Relaxed surfaces of Dy5Sb2 (Cmcm)

Miller indices refer to the conventional cell with roughly a = 4.5 Å, b = 39.1 Å, c = 4.5 Å. A slab's termination, or an adsorbate's site, needn't be the most stable one. Unless it was free, the lattice is the bulk crystal's, which may come from another functional.

A (010) slab (10 Dy and 4 Sb atoms), relaxed in r2SCAN+rVV10 with the first 6 atoms held:
14
Lattice="4.4437 0 0 0 4.4626 0 0 0 32.4968" pbc="T T F"
Sb 1.111 0 12.961
Dy 3.333 2.231 13.545
Dy 1.111 0 16.041
Sb 3.333 2.231 16.647
Dy 3.333 0 18.978
Dy 1.111 2.231 19.055
Dy 1.111 0 7.855
Sb 3.333 2.231 8.189
Dy 3.333 0 10.603
Dy 1.111 2.231 10.609
Dy 3.333 2.231 21.813
Dy 1.111 0 21.873
Sb 1.111 2.231 24.292
Dy 3.333 0 24.618

A (151) slab (40 Dy and 16 Sb atoms), relaxed in r2SCAN+rVV10:
56
Lattice="6.2977 0 0 -1.6078 21.1702 0 0 0 25.6777" pbc="T T F"
Sb 3.95 2.744 7.674
Sb 0.794 11.68 7.904
Dy 0.745 21.154 8.038
Dy 0.796 3.2 8.145
Dy 3.893 21.165 8.109
Dy 2.352 8.949 8.325
Dy 5.536 8.945 8.327
Dy 3.94 12.144 8.363
Dy 2.343 17.916 8.534
Dy -0.818 17.973 8.53
Dy 3.951 5.495 8.991
Sb 0.803 6.141 8.971
Sb 3.932 15.063 9.212
Dy 0.792 14.415 9.263
Sb 0.812 1.414 10.575
Dy 3.962 2.053 10.79
Sb 3.951 10.393 10.813
Dy 0.802 10.993 11.038
Dy 0.814 19.813 11.006
Dy 3.954 19.772 11.084
Dy 2.381 7.677 11.348
Dy 5.536 7.681 11.35
Dy -0.762 16.652 11.547
Dy 2.381 16.674 11.611
Dy 0.81 4.344 11.75
Sb 3.959 4.918 12.002
Dy 3.943 13.295 11.982
Sb 0.796 13.871 12.275
Sb 3.974 0.274 13.403
Dy 0.827 0.85 13.696
Sb 0.811 9.227 13.676
Dy 3.961 9.801 13.928
Dy 0.781 18.641 14.067
Dy 3.925 18.663 14.13
Dy 2.389 6.468 14.33
Dy 5.532 6.464 14.328
Dy 3.968 3.152 14.64
Dy -0.792 15.543 14.594
Dy 2.348 15.503 14.671
Sb 0.819 3.752 14.864
Dy 0.808 12.092 14.888
Sb 3.958 12.731 15.103
Dy 2.371 20.901 16.415
Sb -0.77 20.252 16.466
Sb 3.967 8.004 16.707
Dy 0.819 8.65 16.687
Dy 3.98 17.343 17.148
Dy 0.819 17.399 17.144
Dy 0.83 2 17.315
Dy 2.418 5.196 17.352
Dy 5.532 5.2 17.351
Dy 3.974 10.945 17.533
Dy -0.731 14.15 17.568
Dy 2.417 14.161 17.64
Sb 3.976 2.465 17.774
Sb 0.82 11.401 18.004

A (131) slab (80 Dy and 32 Sb atoms), relaxed in r2SCAN+rVV10:
112
Lattice="6.2977 0 0 3.1087 40.4235 0 0 0 27.5866" pbc="T T F"
Sb 5.51 23.277 7.686
Dy 2.387 9.425 7.843
Dy 5.534 9.425 7.843
Sb 3.953 3.336 7.916
Dy 2.358 23.835 8.076
Dy 0.799 3.834 8.308
Dy 3.909 20.624 8.499
Dy 5.513 26.144 8.546
Sb 2.365 26.819 8.459
Dy 2.353 0.641 8.602
Dy 7.062 20.653 8.568
Dy 5.504 0.662 8.673
Sb 0.81 6.822 8.832
Dy 3.958 6.238 8.88
Dy 5.517 17.527 9.503
Dy 2.353 17.578 9.498
Dy 7.065 37.927 9.492
Dy 3.902 37.979 9.479
Sb 5.513 31.664 9.622
Sb 3.958 11.282 9.906
Dy 8.659 32.2 9.995
Dy 7.104 11.764 10.199
Dy 3.942 28.94 10.259
Dy 7.087 28.94 10.261
Sb 8.649 35.191 10.507
Sb 7.097 14.834 10.635
Dy 5.509 34.55 10.628
Dy 3.955 14.233 10.778
Sb 2.372 22.472 10.761
Sb 0.816 2.38 10.945
Dy 5.522 23.133 10.875
Dy 2.387 8.652 10.973
Dy 5.536 8.653 10.971
Dy 3.966 3.025 11.087
Dy 2.37 25.57 11.382
Sb 5.519 26.197 11.545
Dy 3.982 19.813 11.638
Dy 7.124 19.792 11.72
Dy 5.534 40.113 11.715
Dy 0.814 5.42 11.794
Dy 8.674 40.086 11.797
Sb 3.963 6.006 11.968
Sb 2.368 30.768 12.641
Dy 3.954 37.05 12.634
Dy 2.397 16.796 12.685
Dy 5.545 16.833 12.741
Dy 7.1 37.085 12.698
Dy 5.518 31.394 12.781
Sb 0.814 10.538 13.057
Dy 3.963 11.132 13.168
Dy 3.946 28.13 13.509
Dy 7.097 28.13 13.508
Dy 8.659 33.787 13.471
Dy 7.103 13.58 13.651
Sb 5.531 21.825 13.746
Sb 5.512 34.393 13.686
Sb 3.955 14.184 13.84
Sb 3.974 1.616 13.901
Dy 2.384 22.428 13.936
Dy 0.828 2.221 14.116
Dy 2.39 7.879 14.079
Dy 5.54 7.878 14.078
Dy 5.524 24.876 14.419
Sb 2.374 25.471 14.53
Dy 3.969 4.614 14.805
Dy 3.942 19.176 14.845
Sb 0.82 5.24 14.946
Dy 7.089 19.213 14.901
Dy 5.496 39.347 14.889
Dy 8.641 39.382 14.952
Sb 5.523 30.003 15.618
Dy 2.375 30.589 15.792
Dy 3.922 36.346 15.789
Dy 2.363 16.217 15.866
Dy 5.504 16.196 15.949
Dy 7.061 36.319 15.872
Sb 3.968 9.811 16.042
Dy 0.819 10.439 16.205
Dy 5.521 32.983 16.5
Dy 3.951 27.355 16.615
Dy 7.099 27.357 16.613
Sb 8.671 33.629 16.642
Dy 3.964 12.875 16.711
Sb 7.114 13.536 16.825
Dy 5.532 21.776 16.809
Dy 3.978 1.458 16.959
Sb 2.39 21.174 16.952
Sb 0.837 0.817 17.079
Dy 2.4 7.068 17.326
Dy 5.545 7.069 17.328
Dy 2.382 24.245 17.387
Dy 0.828 3.809 17.592
Sb 5.528 24.726 17.68
Sb 3.974 4.344 17.964
Dy 7.134 18.43 18.088
Dy 3.969 18.481 18.084
Dy 5.53 38.505 18.094
Dy 8.693 38.453 18.108
Dy 5.529 29.771 18.707
Sb 2.379 29.187 18.755
Dy 3.982 35.346 18.914
Dy 3.974 9.865 19.041
Dy 2.424 15.356 19.019
Dy 7.134 35.367 18.985
Sb 0.824 9.189 19.128
Dy 5.578 15.384 19.087
Dy 8.688 32.175 19.279
Dy 7.129 12.174 19.51
Dy 3.953 26.584 19.744
Dy 7.099 26.583 19.744
Sb 5.534 32.672 19.671
Sb 3.977 12.731 19.901

A (001) slab (30 Dy and 12 Sb atoms), relaxed in r2SCAN+rVV10:
42
Lattice="4.4626 0 0 2.2313 19.6521 0 0 0 26.4492" pbc="T T F"
Dy 4.463 17.889 7.318
Dy 4.463 1.554 7.408
Dy 4.463 9.731 7.461
Sb 2.231 7.507 7.744
Dy 2.231 12.754 7.83
Sb 2.231 15.802 7.763
Dy 2.231 4.471 7.888
Dy 2.231 1.325 9.701
Dy 2.231 18.358 9.713
Sb 4.463 3.726 9.909
Dy 4.463 6.898 9.917
Dy 2.231 9.815 9.877
Sb 4.463 12.142 9.893
Dy 4.463 15.268 9.951
Dy 4.463 1.347 12.088
Dy 2.231 4.347 12.12
Sb 2.231 7.446 12.149
Dy 4.463 9.802 12.14
Dy 2.231 12.778 12.112
Sb 2.231 15.926 12.121
Dy 4.463 18.259 12.067
Sb 4.463 3.726 14.328
Dy 4.463 6.874 14.337
Dy 2.231 9.85 14.31
Sb 4.463 12.206 14.3
Dy 4.463 15.305 14.329
Dy 2.231 1.393 14.382
Dy 2.231 18.305 14.361
Dy 2.231 4.385 16.498
Dy 2.231 12.754 16.532
Sb 2.231 15.926 16.54
Sb 2.231 7.51 16.556
Dy 4.463 9.837 16.572
Dy 4.463 1.294 16.736
Dy 4.463 18.327 16.748
Dy 4.463 6.899 18.619
Dy 4.463 15.181 18.561
Sb 4.463 3.85 18.687
Sb 4.463 12.145 18.706
Dy 2.231 9.921 18.988
Dy 2.231 18.098 19.042
Dy 2.231 1.763 19.131
